Relaxed structures from a DFT study of the aqueous cleavage of the Si-O bond of Si(OH)F2-OSiH3 (a cluster model of SiO2) by F⁻; 2 further explicit waters

They can include metastable forms and fragments. Learned potentials proposed many of the starting structures.

The products' complex (3 F, 8 H, 4 O and 2 Si atoms, charge -1, singlet), relaxed in B3LYP-D4 in a continuum of water:
17
pbc="F F F"
O 1.475 -1.676 -0.019
Si 0.721 -1.053 1.337
F 2.155 -1.22 2.261
F -0.705 -0.883 0.446
O -0.654 2.321 0.129
Si -1.867 1.791 -0.853
F -0.033 -2.101 2.353
O 0.654 0.585 1.69
O 0.592 -1.336 -2.614
H 2.409 -1.901 0.103
H -1.378 0.883 -1.923
H -2.428 3.007 -1.492
H -2.945 1.102 -0.099
H 1.389 0.922 2.222
H 0.889 -1.451 -1.682
H -0.178 1.666 0.705
H -0.097 -0.656 -2.563

An intermediate (3 F, 8 H, 4 O and 2 Si atoms, charge -1, singlet), relaxed in B3LYP-D4 in a continuum of water:
17
pbc="F F F"
O 0.724 1.668 0.76
Si -0.802 0.975 0.756
F -0.526 0.312 2.321
F -2.098 1.775 1.373
O -1.054 -0.547 0.117
Si -1.116 -2.052 0.804
F -1.094 1.689 -0.746
O 2.179 1.284 -1.569
O 0.371 -0.706 -2.418
H 1.245 1.465 1.551
H -1.433 -2.994 -0.296
H 0.187 -2.431 1.4
H -2.18 -2.131 1.833
H 3.046 0.933 -1.318
H 1.72 1.461 -0.715
H 1.061 -0.041 -2.203
H -0.229 -0.659 -1.649

The reactants' complex (3 F, 8 H, 4 O and 2 Si atoms, charge -1, singlet), relaxed in B3LYP-D4 in a continuum of water:
17
pbc="F F F"
O 1.037 1.879 0.216
Si 0.126 1.866 -1.086
F 0.918 2.624 -2.254
F -1.202 2.748 -0.906
O -0.334 0.43 -1.626
Si -0.241 -1.22 -1.68
F 0.479 0.441 2.093
O -2.109 0.289 1.59
O 1.559 -1.95 1.915
H 0.818 1.268 1.037
H -1.284 -1.781 -0.792
H -0.473 -1.642 -3.079
H 1.101 -1.653 -1.226
H -2.231 -0.506 1.05
H -1.141 0.306 1.798
H 1.819 -2.056 0.988
H 1.156 -1.044 1.961

An intermediate (3 F, 8 H, 4 O and 2 Si atoms, charge -1, singlet), relaxed in B3LYP-D4 in a continuum of water:
17
pbc="F F F"
O 1.066 0.241 -0.74
Si -0.029 -0.782 0.143
F 0.906 -2.144 -0.231
F -0.769 0.623 0.744
O -1.177 -1.071 -1.085
Si -2.445 -0.22 -1.647
F -0.831 -1.685 1.334
O 1.334 -0.522 1.75
O 2.402 1.851 0.923
H 1.694 -0.273 -1.266
H -3.011 -0.947 -2.814
H -2.058 1.144 -2.1
H -3.525 -0.074 -0.633
H 1.764 0.368 1.705
H 0.879 -0.563 2.607
H 1.92 1.416 0.169
H 1.881 2.639 1.14

An intermediate (3 F, 8 H, 4 O and 2 Si atoms, charge -1, singlet), relaxed in B3LYP-D4 in a continuum of water:
17
pbc="F F F"
O 0.059 -1.694 -1.381
Si 0.373 -1.309 0.279
F 1.974 -0.935 -0.151
F -1.272 -1.478 0.674
O -0.102 0.595 -0.333
Si -0.464 0.989 -1.923
F 0.758 -2.882 0.753
O 0.62 -0.607 1.859
O -0.58 1.768 1.974
H -0.822 -2.074 -1.498
H 0.695 0.728 -2.798
H -0.729 2.45 -1.895
H -1.68 0.303 -2.407
H 1.559 -0.449 2.024
H -0.121 0.906 2.175
H -0.314 1.228 0.412
H 0.044 2.461 2.238
